Relaxed point defects in YGaO3 (Pnma)

Each is one defect in a periodic cell, named by the atoms that it adds and removes. Nearby atoms may have rearranged, and its site needn't be the most stable one. Unless it was free, the lattice is the bulk crystal's, which may come from another functional.

One interstitial Ga atom (Ga17O48Y16, charge +3), loosely relaxed in r2SCAN:
81
Lattice="0 0 10.5119 -5.5355 -7.546 5.2559 5.5355 -7.546 5.2559" pbc="T T T"
Ga 2.738 -3.792 2.65
Y -0.321 -1.857 2.642
O 1.089 -3.296 3.735
O -1.715 -3.372 4.273
O -0.224 -5.789 4.555
Ga 0.355 -4.187 5.179
Ga -5.483 -7.503 5.303
Y 3.177 -5.776 5.309
Y -2.423 -5.652 5.345
Ga -1.23 -2.318 5.704
O 0.416 -1.754 6.09
O 1.67 -7.184 6.244
O -3.882 -7.099 6.323
O 1.766 -4.35 6.335
O -0.972 -4.103 6.679
O -1.106 -7.112 6.822
O 4.461 -7.195 6.924
O -2.669 -9.428 7.346
O 2.949 -9.413 7.405
Ga 2.743 -7.55 7.84
Y -0.482 -9.443 7.891
Ga -2.797 -7.519 7.881
Y 0.36 -5.701 7.859
Ga 2.796 -3.824 7.915
Y -0.27 -1.835 8.292
O -2.923 -5.608 8.375
O 2.581 -5.762 8.509
O 0.972 -7.913 8.838
O 0.99 -10.898 8.867
O 1.121 -3.444 8.934
O -4.452 -7.933 8.958
O -1.719 -7.912 9.445
O -1.692 -3.332 9.425
O -1.722 -10.947 9.482
O 3.947 -8.23 9.715
O -0.188 -13.216 9.98
O -0.24 -5.635 9.996
Y 1.936 -9.347 10.198
Ga -0.091 -11.353 10.52
Y -3.038 -9.401 10.457
Ga -0.144 -7.503 10.499
Ga 0.011 -3.791 10.538
Ga -5.432 -7.438 10.576
Y -2.456 -5.578 10.57
Y 3.137 -5.648 10.664
O -0.047 -9.42 11.044
O 0.186 -1.879 10.956
O 1.662 -11.649 11.496
O 1.628 -7.193 11.478
O -3.844 -7.006 11.589
O 1.643 -4.192 11.579
O -1.109 -11.774 12.129
O -1.161 -7.121 12.094
O 4.434 -7.052 12.145
O -1.099 -4.12 12.13
O 3.099 -9.452 12.349
O -2.612 -9.455 12.633
Y 0.35 -5.724 12.919
Y 0.369 -13.186 13.063
Ga 2.711 -11.287 13.125
Ga 2.78 -7.539 13.104
Ga -2.77 -7.513 13.152
Y -0.421 -9.447 13.254
O 2.51 -5.668 13.689
O -2.964 -5.594 13.718
O 1.09 -10.903 14.139
O 1.148 -8.044 14.11
O -4.378 -7.89 14.231
O -1.668 -7.979 14.721
O 3.848 -7.955 14.747
O -1.679 -10.944 14.75
O -0.206 -13.192 15.209
Y -3.089 -9.447 15.677
Y 2.368 -9.433 15.71
Ga -0.01 -7.587 15.735
Ga -0.017 -11.317 15.755
O 0.148 -9.438 16.282
O 1.669 -11.652 16.772
O -1.116 -11.683 17.372
Y 0.367 -13.136 18.326
Ga 2.747 -11.304 18.377

One interstitial Ga atom (Ga17O48Y16, charge +1), loosely relaxed in r2SCAN:
81
Lattice="0 0 10.5119 -5.5355 -7.546 5.2559 5.5355 -7.546 5.2559" pbc="T T T"
Y -0.414 -1.839 2.707
O 1.159 -3.204 3.585
O -1.684 -3.269 4.189
O -0.217 -5.413 4.414
Ga 0.653 -6.965 4.871
Ga -0.015 -3.692 5.199
Ga 5.507 -7.534 5.255
Y 3.277 -5.508 5.332
Y -2.406 -5.646 5.351
Ga -0.852 -8.262 5.763
O 0.151 -1.862 5.789
O 1.671 -4.138 6.236
O -3.895 -7.129 6.288
O 1.89 -6.933 6.259
O -1.094 -4.207 6.804
O 4.486 -7.118 6.881
O -1.27 -7.001 7.088
O -2.414 -9.375 7.16
O 2.924 -9.39 7.318
Y 0.372 -5.608 7.828
Ga 2.753 -11.319 7.884
Ga -2.856 -7.537 7.945
Ga 2.798 -7.492 7.874
Ga 2.761 -3.767 7.876
Y -0.428 -1.881 7.939
Y -0.37 -9.498 8.29
O 2.579 -5.608 8.443
O -3.047 -5.615 8.519
O -4.465 -7.941 8.91
O 1.074 -7.886 8.872
O 1.002 -3.406 8.868
O 1.144 -10.937 8.968
O -1.674 -10.917 9.511
O 3.856 -7.9 9.47
O -1.726 -3.335 9.458
O -1.727 -7.977 9.564
O -0.13 -13.179 9.97
O -0.242 -5.652 10.006
Y -3.182 -9.443 10.447
Y 2.437 -9.367 10.409
Ga -0.011 -7.53 10.52
Ga 5.521 -7.536 10.504
Ga -0.134 -3.754 10.469
Ga 0.097 -11.335 10.568
Y -2.454 -5.715 10.63
Y 3.153 -5.63 10.581
O 0.21 -9.423 11.011
O 0.072 -1.894 11.048
O -3.883 -7.186 11.546
O 1.698 -7.099 11.458
O 1.642 -4.137 11.489
O 1.686 -11.746 11.582
O -1.052 -11.674 12.136
O 4.441 -7.154 12.102
O -1.154 -4.152 12.083
O -1.09 -7.185 12.169
O 2.974 -9.449 12.534
O -2.607 -9.461 12.588
Y 0.383 -5.58 12.794
Y 0.361 -13.2 13.069
Ga 2.741 -11.312 13.15
Ga -2.839 -7.579 13.147
Ga 2.823 -7.508 13.085
Y -0.401 -9.437 13.201
O -2.96 -5.693 13.717
O 2.485 -5.641 13.743
O 1.219 -7.993 13.949
O -4.552 -7.963 14.132
O 1.056 -10.831 14.236
O 3.837 -7.926 14.742
O -1.693 -10.911 14.778
O -1.971 -8.117 14.775
O -0.186 -13.213 15.222
Y -3.366 -9.575 15.618
Y 2.38 -9.43 15.682
Ga -0.007 -11.384 15.83
O 0.241 -9.702 16.682
O 1.667 -11.835 16.84
O -1.168 -11.878 17.406
Y 0.375 -13.248 18.314
Ga -2.764 -11.299 18.371

One interstitial Ga atom (Ga17O48Y16, charge +2, atomic moments summing to 0.9 μB), loosely relaxed in r2SCAN:
81
Lattice="0 0 10.5119 -5.5355 -7.546 5.2559 5.5355 -7.546 5.2559" pbc="T T T"
Y -0.411 -1.835 2.717
O 1.165 -3.222 3.576
O -1.676 -3.296 4.2
O -0.246 -5.468 4.462
Ga 0.592 -6.996 4.929
Ga -0.002 -3.702 5.208
Ga 5.511 -7.528 5.26
Y -2.442 -5.586 5.338
Y 3.258 -5.541 5.341
O 0.162 -1.86 5.771
Ga -1.033 -8.378 5.861
O 1.671 -4.148 6.233
O -3.893 -7.106 6.279
O 1.797 -6.96 6.284
O -1.095 -4.149 6.817
O 4.451 -7.104 6.871
O -1.241 -6.897 6.962
O -2.33 -9.3 7.055
O 2.924 -9.392 7.337
Y 0.361 -5.569 7.849
Ga 2.763 -11.318 7.883
Ga -2.832 -7.491 7.925
Ga 2.782 -7.503 7.892
Ga 2.773 -3.779 7.863
Y -0.438 -1.874 7.915
Y -0.319 -9.537 8.298
O 2.575 -5.613 8.444
O -3.027 -5.618 8.51
O -4.451 -7.938 8.891
O 1.081 -7.894 8.888
O 0.999 -3.407 8.86
O 1.166 -10.968 8.984
O -1.687 -10.918 9.491
O -1.706 -7.98 9.492
O 3.855 -7.902 9.482
O -1.714 -3.347 9.46
O -0.142 -13.184 9.958
O -0.232 -5.651 10.022
Y -3.17 -9.427 10.445
Y 2.444 -9.379 10.43
Ga -0.009 -7.529 10.512
Ga 5.525 -7.535 10.502
Ga -0.128 -3.753 10.48
Ga 0.082 -11.353 10.57
Y -2.454 -5.7 10.629
Y 3.151 -5.644 10.591
O 0.192 -9.432 10.978
O 0.082 -1.888 11.055
O -3.873 -7.187 11.531
O 1.678 -7.109 11.506
O 1.657 -4.122 11.492
O 1.67 -11.721 11.598
O -1.062 -11.684 12.128
O -1.09 -7.19 12.148
O 4.435 -7.158 12.114
O -1.15 -4.147 12.086
O -2.607 -9.46 12.604
O 2.937 -9.429 12.571
Y 0.367 -5.58 12.811
Y 0.356 -13.204 13.084
Ga -2.816 -7.57 13.131
Ga 2.795 -7.513 13.117
Ga 2.776 -3.789 13.115
Ga 2.739 -11.31 13.16
Y -0.387 -9.462 13.182
O -2.949 -5.701 13.692
O 2.467 -5.66 13.749
O -4.515 -7.979 14.139
O 1.176 -8.036 14.066
O 1.058 -10.86 14.23
O -1.684 -10.909 14.775
O -1.851 -8.095 14.752
O 3.837 -7.919 14.752
O -0.188 -13.212 15.238
Y -3.384 -9.573 15.53
Y 2.419 -9.451 15.689
Ga 0.002 -11.369 15.822
O 0.287 -9.621 16.622
O 1.666 -11.808 16.837
O -1.141 -11.834 17.414
Y 0.381 -13.255 18.303

O in place of one Y atom (Ga16O49Y15, charge +1, atomic moments summing to 1.7 μB), loosely relaxed in r2SCAN:
80
Lattice="0 0 10.5119 -5.5355 -7.546 5.2559 5.5355 -7.546 5.2559" pbc="T T T"
Y -0.349 -1.929 2.76
O 1.107 -3.418 3.676
O -1.644 -3.345 4.209
O -0.175 -5.667 4.715
Ga -5.422 -7.478 5.214
Y 3.066 -5.668 5.205
Ga 0.011 -0.053 5.226
Ga 0.009 -7.541 5.277
Ga 0.007 -3.794 5.28
Y -2.394 -5.667 5.366
O 0.206 -1.923 5.828
O -3.74 -7.278 6.141
O 1.702 -7.121 6.319
O 1.702 -4.212 6.318
O -1.1 -7.156 6.882
O 4.464 -6.833 6.892
O -1.099 -4.178 6.883
O -2.588 -9.471 7.348
O 3.023 -9.356 7.324
Y 0.311 -5.666 7.815
Ga 2.776 -11.305 7.885
Ga -2.901 -7.572 7.854
Y -0.407 -9.431 7.98
Ga 2.683 -7.533 7.97
Ga 2.686 -3.801 7.97
Y -0.407 -1.904 7.981
O -2.847 -5.667 8.345
O 2.475 -5.667 8.534
O 1.101 -10.896 8.852
O 1.059 -7.991 8.941
O 1.06 -3.341 8.941
O -4.403 -8.053 8.962
O -1.673 -10.989 9.54
O -1.696 -7.966 9.475
O 3.874 -7.944 9.474
O -1.696 -3.367 9.476
O -0.185 -13.212 9.882
O -0.231 -5.666 9.976
Y -3.105 -9.466 10.436
Y 2.392 -9.452 10.434
Ga 0.111 -11.401 10.471
Ga -0.047 -7.589 10.519
Ga -0.045 -3.743 10.519
Y -2.408 -5.667 10.62
Y 3.108 -5.665 10.657
O 0.145 -9.512 11.092
O 0.146 -1.82 11.092
O 1.794 -11.601 11.398
O -3.85 -7.157 11.533
O 1.64 -7.173 11.525
O 1.64 -4.16 11.526
O -1.073 -12.043 12.147
O -1.108 -7.155 12.115
O 4.448 -7.15 12.096
O -1.107 -4.178 12.116
O -2.512 -9.524 12.58
O 2.949 -9.408 12.603
O -0.451 -13.214 12.738
Y 0.341 -5.667 13.043
Ga 2.636 -11.308 13.109
Ga -2.759 -7.576 13.14
Ga 2.759 -7.559 13.125
Ga 2.757 -3.775 13.127
Y -0.347 -9.404 13.271
O 2.566 -5.667 13.583
O -2.95 -5.667 13.698
O -4.433 -7.984 14.107
O 1.134 -10.826 14.218
O 1.109 -7.915 14.187
O -1.66 -10.936 14.729
O -1.643 -7.99 14.72
O 3.865 -7.89 14.794
O -0.167 -13.213 15.363
Ga 0.012 -11.281 15.736
Y -3.141 -9.429 15.691
Y 2.432 -9.411 15.691
O 0.207 -9.411 16.339
O 1.686 -11.722 16.789
O -1.087 -11.728 17.352
Y 0.4 -13.212 18.248

O in place of one Y atom (Ga16O49Y15, charge -1), loosely relaxed in r2SCAN:
80
Lattice="0 0 10.5119 -5.5355 -7.546 5.2559 5.5355 -7.546 5.2559" pbc="T T T"
Ga -2.755 -3.763 2.633
Y -0.348 -1.92 2.764
O 1.108 -3.416 3.667
O -1.649 -3.333 4.207
O -0.18 -5.668 4.677
Y 3.06 -5.668 5.199
Ga 0.011 -7.544 5.275
Ga 0.012 -3.792 5.277
Y -2.391 -5.668 5.362
O 0.2 -1.905 5.811
O -3.755 -7.251 6.126
O 1.688 -7.115 6.311
O 1.687 -4.221 6.311
O -1.08 -7.163 6.844
O 4.434 -6.848 6.842
O -1.082 -4.172 6.844
O 3.031 -9.34 7.32
O -2.616 -9.419 7.368
Ga -2.771 -11.299 7.875
Ga -2.929 -7.479 7.868
Y 0.262 -5.666 7.851
Y -0.426 -9.423 7.959
Ga 2.683 -7.519 7.96
Ga 2.684 -3.816 7.957
Y -0.434 -1.914 7.959
O -2.823 -5.666 8.409
O 2.455 -5.667 8.536
O 1.109 -10.859 8.854
O 1.052 -7.99 8.934
O 1.053 -3.342 8.934
O -4.411 -8.066 8.961
O -1.676 -7.964 9.487
O 3.865 -7.924 9.478
O -1.676 -3.37 9.486
O -1.69 -10.965 9.559
O -0.203 -13.212 9.819
O -0.204 -5.667 10.025
Y 2.39 -9.45 10.443
Y -3.12 -9.439 10.432
Ga 0.103 -11.414 10.451
Ga -0.03 -7.591 10.53
Ga -5.512 -7.542 10.463
Y -2.412 -5.663 10.548
Ga -0.032 -3.741 10.529
Y 3.173 -5.669 10.644
O 0.16 -9.512 11.103
O 0.161 -1.82 11.103
O 1.78 -11.624 11.384
O -3.793 -7.194 11.536
O 1.672 -7.184 11.522
O 1.672 -4.147 11.519
O -1.102 -12.028 12.098
O -1.078 -7.177 12.14
O -1.076 -4.158 12.142
O 4.442 -7.239 12.169
O -2.506 -9.539 12.574
O 2.917 -9.46 12.62
O -0.482 -13.216 12.716
Y 0.362 -5.666 13.011
Ga 2.605 -11.398 13.127
Ga -2.757 -7.574 13.146
Ga 2.766 -7.581 13.13
Y -0.346 -9.414 13.277
O 2.57 -5.666 13.581
O -2.971 -5.668 13.704
O -4.428 -8.023 14.108
O 1.123 -10.811 14.219
O 1.108 -7.917 14.18
O -1.673 -10.954 14.734
O -1.649 -8.005 14.718
O 3.846 -7.91 14.815
O -0.148 -13.212 15.583
Ga 0.022 -11.336 15.721
Y -3.147 -9.426 15.703
Y 2.424 -9.441 15.688
Ga -5.432 -7.465 15.705
O 0.203 -9.429 16.323
O 1.742 -11.684 16.792
O -1.095 -11.638 17.424
Y 0.394 -13.21 18.144

O in place of one Y atom (Ga16O49Y15, charge -3), loosely relaxed in r2SCAN:
80
Lattice="0 0 10.5119 -5.5355 -7.546 5.2559 5.5355 -7.546 5.2559" pbc="T T T"
Y -0.348 -1.833 2.72
O 1.075 -3.392 3.635
O -1.66 -3.31 4.226
O -0.223 -5.634 4.674
Ga -0.012 -3.735 5.249
Ga -5.367 -7.458 5.253
Ga -0.009 -7.54 5.272
Y 3.095 -5.534 5.307
Y -2.376 -5.611 5.415
O 0.201 -1.858 5.819
O -3.574 -7.308 6.054
O 1.568 -7.047 6.303
O 1.632 -4.142 6.295
O 3.88 -7.061 6.705
O -1.089 -4.128 6.849
O -1.068 -7.137 6.881
O -2.586 -9.434 7.314
O 2.94 -9.423 7.377
Y 0.289 -5.603 7.804
Ga -2.778 -11.293 7.866
Ga 2.77 -11.306 7.913
Ga -2.871 -7.492 7.862
Ga 2.792 -3.809 7.901
Y -0.424 -9.451 7.992
Ga 2.615 -7.526 7.99
Y -0.413 -1.883 7.981
O -2.831 -5.656 8.399
O 2.435 -5.633 8.546
O 1.067 -10.903 8.923
O 1.079 -3.336 8.91
O -4.308 -8.113 9.021
O 1.045 -7.994 8.953
O -1.706 -10.913 9.473
O -1.663 -7.963 9.497
O 3.853 -7.923 9.489
O -1.687 -3.362 9.499
O -0.211 -13.209 9.912
O -0.211 -5.649 9.983
Y 2.378 -9.447 10.449
Ga -5.481 -7.506 10.448
Y -3.096 -9.446 10.476
Ga -0.024 -7.543 10.538
Y -2.42 -5.647 10.547
Ga -0.006 -3.753 10.52
Ga 0.031 -11.394 10.608
Y 3.208 -5.658 10.621
O 0.177 -9.423 11.094
O 0.19 -1.88 11.053
O 1.772 -11.586 11.438
O 1.684 -7.132 11.528
O 1.686 -4.181 11.521
O -3.805 -7.127 11.561
O -1.198 -11.655 12.046
O 4.449 -7.172 12.136
O -1.088 -7.106 12.125
O -1.08 -4.167 12.134
O -0.257 -14.71 12.373
O -2.58 -9.415 12.644
O 2.937 -9.43 12.597
Y 0.378 -5.648 13.04
Ga 2.78 -7.546 13.146
Ga 2.626 -11.361 13.158
Y -0.365 -9.477 13.246
Ga -2.739 -7.526 13.164
O 2.574 -5.65 13.652
O -2.963 -5.65 13.759
O -4.435 -7.956 14.117
O 1.104 -7.924 14.168
O 1.167 -10.768 14.265
O -1.592 -8.02 14.698
O 3.909 -7.973 14.712
O -1.649 -10.937 14.758
O -0.139 -13.198 15.448
Ga 0.055 -11.338 15.743
Y -3.123 -9.431 15.655
Y 2.448 -9.367 15.71
O 0.225 -9.43 16.363
O 1.719 -11.729 16.832
O -1.082 -11.681 17.407
Y 0.384 -13.205 18.232

O in place of one Y atom (Ga16O49Y15, charge -5), loosely relaxed in r2SCAN:
80
Lattice="0 0 10.5119 -5.5355 -7.546 5.2559 5.5355 -7.546 5.2559" pbc="T T T"
Ga -2.754 -3.79 2.657
Y -0.303 -1.718 2.728
O 1.044 -3.389 3.617
O -1.67 -3.344 4.271
O -0.215 -5.623 4.663
Ga -0.043 -7.541 5.28
Y 3.068 -5.627 5.314
Ga 0.003 -3.714 5.265
Y -2.336 -5.546 5.444
O -3.463 -7.282 5.778
O 0.202 -1.883 5.904
O 3.796 -7.424 6.327
O 1.461 -6.997 6.335
O 1.648 -4.153 6.28
O -1.086 -7.143 6.876
O -1.073 -4.15 6.882
O -2.708 -9.369 7.296
O -5.178 -7.267 7.409
O 2.943 -9.478 7.458
Ga -3.33 -7.408 7.744
Y 0.285 -5.656 7.809
Ga -2.802 -11.261 7.853
Ga 2.728 -7.506 7.88
Ga 2.799 -3.816 7.891
Y -0.516 -9.316 7.989
Y -0.43 -1.892 8.026
O -2.859 -5.659 8.37
O 2.522 -5.657 8.464
O 1.025 -10.884 8.914
O 1.081 -7.951 8.923
O 1.084 -3.38 8.908
O -4.206 -8.193 9.308
O -1.701 -10.876 9.43
O 3.876 -7.901 9.471
O -1.712 -3.354 9.501
O -1.615 -7.963 9.595
O -0.242 -13.212 9.945
O -0.219 -5.646 9.985
Y 2.354 -9.446 10.347
Ga -5.473 -7.511 10.523
Y -2.444 -5.708 10.517
Ga -0.028 -3.77 10.527
Ga 0.01 -11.38 10.58
Y -3.025 -9.486 10.559
Ga -0.015 -7.54 10.553
Y 3.253 -5.625 10.582
Ga 0.102 -14.924 10.798
O 0.153 -1.901 11.025
O 0.183 -9.421 11.114
O 1.738 -11.597 11.437
O 1.68 -7.097 11.494
O 1.683 -4.182 11.505
O -3.809 -7.084 11.653
O -1.223 -11.664 12.008
O 4.421 -7.111 12.071
O -1.102 -4.212 12.119
O -1.081 -7.108 12.167
O 2.919 -9.451 12.481
O -2.575 -9.424 12.715
Ga 2.742 -7.568 13.061
Y 0.382 -5.633 13.052
Ga 2.608 -11.336 13.154
Ga -2.763 -7.507 13.225
Y -0.34 -9.466 13.266
O 2.577 -5.631 13.643
O -2.97 -5.636 13.807
O -4.49 -7.958 14.104
O 1.095 -7.89 14.154
O 1.179 -10.737 14.276
O 3.848 -8.023 14.501
O -1.542 -8.071 14.668
O -1.64 -10.956 14.762
O -0.092 -13.184 15.432
Y -3.168 -9.413 15.587
Ga 0.103 -11.315 15.777
Y 2.538 -9.257 15.775
O 0.266 -9.419 16.385
O 1.719 -11.769 16.854
O -1.1 -11.658 17.394
Y 0.367 -13.212 18.29

O in place of one Y atom (Ga16O49Y15, charge -2, atomic moments summing to 0.9 μB), loosely relaxed in r2SCAN:
80
Lattice="0 0 10.5119 -5.5355 -7.546 5.2559 5.5355 -7.546 5.2559" pbc="T T T"
Y -0.357 -1.915 2.739
O 1.077 -3.409 3.645
O -1.659 -3.32 4.204
O -0.225 -5.665 4.674
Y 3.145 -5.611 5.314
Ga -0.011 -3.781 5.256
Y -2.411 -5.656 5.394
O 0.191 -1.892 5.81
O -3.743 -7.278 6.115
O 1.706 -7.116 6.279
O 1.643 -4.198 6.279
O -1.073 -7.149 6.841
O -1.092 -4.159 6.843
O 4.485 -7.079 6.871
O -2.616 -9.421 7.33
O 3.004 -9.377 7.318
Y 0.296 -5.644 7.807
Ga 2.76 -11.309 7.902
Ga -2.923 -7.493 7.866
Ga 2.678 -7.549 7.939
Ga 2.774 -3.813 7.879
Y -0.437 -9.433 7.986
Y -0.421 -1.917 7.961
O -2.835 -5.671 8.401
O 2.489 -5.675 8.464
O 1.087 -10.871 8.892
O 1.056 -7.974 8.919
O 1.078 -3.366 8.91
O -4.403 -8.088 8.967
O -1.7 -10.913 9.478
O -1.685 -7.959 9.486
O 3.855 -7.928 9.481
O -1.68 -3.374 9.488
O -0.196 -13.208 9.87
O -0.2 -5.661 9.983
Y -3.119 -9.445 10.443
Y 2.386 -9.444 10.456
Ga -0.021 -7.555 10.523
Ga -5.508 -7.538 10.464
Y -2.413 -5.662 10.544
Ga -0.016 -3.759 10.518
Ga 0.048 -11.394 10.556
Y 3.185 -5.663 10.588
O 0.181 -9.431 11.076
O 0.18 -1.863 11.08
O 1.778 -11.593 11.409
O -3.804 -7.164 11.539
O 1.688 -7.141 11.528
O 1.681 -4.183 11.523
O -1.192 -11.687 12.013
O -1.085 -7.132 12.122
O -1.077 -4.17 12.136
O 4.436 -7.222 12.175
O -2.574 -9.448 12.604
O 2.923 -9.442 12.632
O -0.351 -13.636 12.859
Y 0.377 -5.666 13.032
Ga 2.609 -11.391 13.138
Ga -2.753 -7.547 13.149
Y -0.376 -9.479 13.229
Ga 2.769 -7.551 13.16
O -2.982 -5.663 13.729
O 2.567 -5.659 13.681
O -4.443 -8.003 14.11
O 1.131 -10.808 14.238
O 1.084 -7.941 14.159
O -1.671 -10.963 14.742
O -1.641 -8.015 14.71
O 3.861 -7.931 14.813
O -0.137 -13.21 15.585
Ga 0.022 -11.331 15.733
Y -3.139 -9.442 15.668
Y 2.406 -9.427 15.675
Ga -5.431 -7.484 15.706
Ga 0.001 -7.551 15.77
O 0.205 -9.43 16.347
O 1.735 -11.695 16.806
O -1.1 -11.655 17.413
Y 0.376 -13.205 18.17
Ga -2.776 -11.306 18.383

O in place of one Y atom (Ga16O49Y15, charge -4, atomic moments summing to 0.9 μB), loosely relaxed in r2SCAN:
80
Lattice="0 0 10.5119 -5.5355 -7.546 5.2559 5.5355 -7.546 5.2559" pbc="T T T"
Ga -2.771 -3.79 2.656
Y -0.346 -1.774 2.753
O 1.067 -3.375 3.632
O -1.664 -3.339 4.245
O -0.221 -5.626 4.655
Ga -0.037 -7.546 5.266
Y 3.079 -5.608 5.307
Ga -0.003 -3.723 5.258
Y -2.348 -5.583 5.421
Ga -5.392 -7.383 5.547
O 0.212 -1.853 5.837
O -3.522 -7.308 6.023
O 1.482 -7.011 6.309
O 1.646 -4.145 6.286
O 3.814 -7.391 6.373
O -1.087 -7.135 6.887
O -1.073 -4.15 6.853
O -2.59 -9.423 7.3
O 2.906 -9.474 7.454
Y 0.295 -5.627 7.814
Ga -2.923 -7.474 7.853
Ga 2.705 -7.506 7.91
Y -0.429 -9.427 7.988
Y -0.422 -1.845 8.003
O -2.813 -5.643 8.41
O 2.502 -5.647 8.471
O 1.033 -10.927 8.929
O 1.073 -7.964 8.915
O 1.076 -3.342 8.914
O -4.218 -8.143 9.126
O -1.7 -10.919 9.451
O -1.634 -7.974 9.514
O 3.854 -7.918 9.488
O -1.688 -3.327 9.504
O -0.223 -13.23 9.969
O -0.211 -5.642 9.988
Y 2.361 -9.452 10.364
Y -3.07 -9.481 10.494
Ga -5.469 -7.49 10.468
Ga -0.023 -7.546 10.528
Ga -0.021 -3.744 10.521
Ga 0.028 -11.4 10.616
Y -2.434 -5.659 10.557
Y 3.243 -5.632 10.587
O 0.181 -9.421 11.101
O 0.175 -1.863 11.082
O 1.764 -11.608 11.434
O 1.675 -7.101 11.49
O 1.683 -4.174 11.504
O -3.828 -7.101 11.607
O -1.21 -11.651 12.033
O -1.103 -7.107 12.13
O 4.438 -7.132 12.076
O -1.099 -4.19 12.12
O 2.936 -9.459 12.484
O 0.014 -14.698 12.713
O -2.589 -9.413 12.667
Y 0.377 -5.645 13.029
Ga -2.743 -11.346 13.149
Ga 2.731 -7.573 13.063
Ga 2.619 -11.335 13.154
Ga -2.777 -7.521 13.193
Y -0.367 -9.462 13.258
O 2.564 -5.641 13.643
O -2.974 -5.646 13.783
O 1.055 -7.893 14.129
O -4.465 -7.934 14.169
O 1.185 -10.724 14.266
O 3.822 -8.006 14.524
O -1.601 -8.024 14.697
O -1.655 -10.935 14.762
O -0.12 -13.18 15.39
Y -3.163 -9.415 15.631
Ga 0.091 -11.328 15.749
Y 2.512 -9.276 15.756
O 0.246 -9.429 16.365
O 1.701 -11.765 16.851
O -1.084 -11.69 17.395
Y 0.352 -13.225 18.294
Ga -2.781 -11.289 18.369

O in place of one Ga atom (Ga15O49Y16, charge +1, atomic moments summing to 1.8 μB), loosely relaxed in r2SCAN:
80
Lattice="0 0 10.5119 -5.5355 -7.546 5.2559 5.5355 -7.546 5.2559" pbc="T T T"
Y -0.396 -1.811 2.773
O 1.091 -3.386 3.621
O -1.667 -3.38 4.213
O -0.192 -5.676 4.695
Ga 0.005 -3.798 5.204
Y -2.395 -5.697 5.383
Y 3.169 -5.672 5.454
O 0.177 -1.884 5.729
O -3.715 -7.182 6.311
O 1.689 -7.17 6.265
O 1.68 -4.143 6.277
O -1.023 -7.172 6.872
O -1.08 -4.147 6.853
O 4.345 -7.142 6.963
O -2.543 -9.462 7.365
O 2.936 -9.456 7.369
Y 0.367 -5.659 7.755
Y -0.404 -2.037 7.826
Y -0.35 -9.433 7.938
Ga -2.718 -7.545 7.899
Ga 2.731 -7.545 7.912
O -2.942 -5.645 8.426
O 2.517 -5.628 8.427
O 1.095 -10.906 8.92
O 1.087 -7.974 8.913
O -4.42 -7.938 8.932
O 1.077 -3.323 8.917
O -1.651 -10.908 9.491
O -1.677 -7.961 9.514
O 3.822 -7.924 9.534
O -1.683 -3.344 9.471
O -0.253 -13.035 9.943
O -0.222 -5.666 9.895
Y 2.403 -9.451 10.38
Y -3.152 -9.442 10.405
Ga 0.009 -7.534 10.49
Y 3.158 -5.626 10.543
Ga -0.014 -3.838 10.479
Ga 0.007 -11.23 10.569
Y -2.422 -5.657 10.563
O 0.223 -9.399 11.121
O 0.239 -2.078 11.203
O 1.681 -11.733 11.536
O 1.66 -7.062 11.496
O -3.874 -7.128 11.6
O 1.672 -4.201 11.552
O -1.028 -7.1 12.099
O 4.437 -7.125 12.108
O -1.138 -4.252 12.084
O -1.089 -11.69 12.161
O -2.623 -9.371 12.607
O 2.958 -9.406 12.57
Y 0.394 -13.338 12.906
Ga 2.726 -7.514 13.01
Y 0.401 -5.611 13.047
Ga 2.719 -11.321 13.15
Ga -2.61 -7.473 13.055
Ga -2.758 -3.802 13.147
Ga -2.781 -11.279 13.176
Y -0.362 -9.458 13.281
O -3.007 -5.7 13.731
O 2.617 -5.694 13.746
O 1.112 -10.877 14.188
O 1.182 -7.98 14.173
O -4.749 -7.939 14.191
O 4.019 -8.026 14.72
O -1.691 -7.929 14.712
O -1.71 -10.876 14.775
O -0.182 -13.201 15.146
O 5.344 -7.769 15.246
Ga -0.01 -11.341 15.734
Y 2.375 -9.486 15.733
Ga -0.002 -15.056 15.758
Y -3.179 -9.334 15.754
Ga 0.035 -7.542 15.757
O 0.182 -9.437 16.287
O 1.672 -11.722 16.792
O -1.086 -11.738 17.359
Y 0.347 -13.186 18.293
Ga -2.746 -11.343 18.404
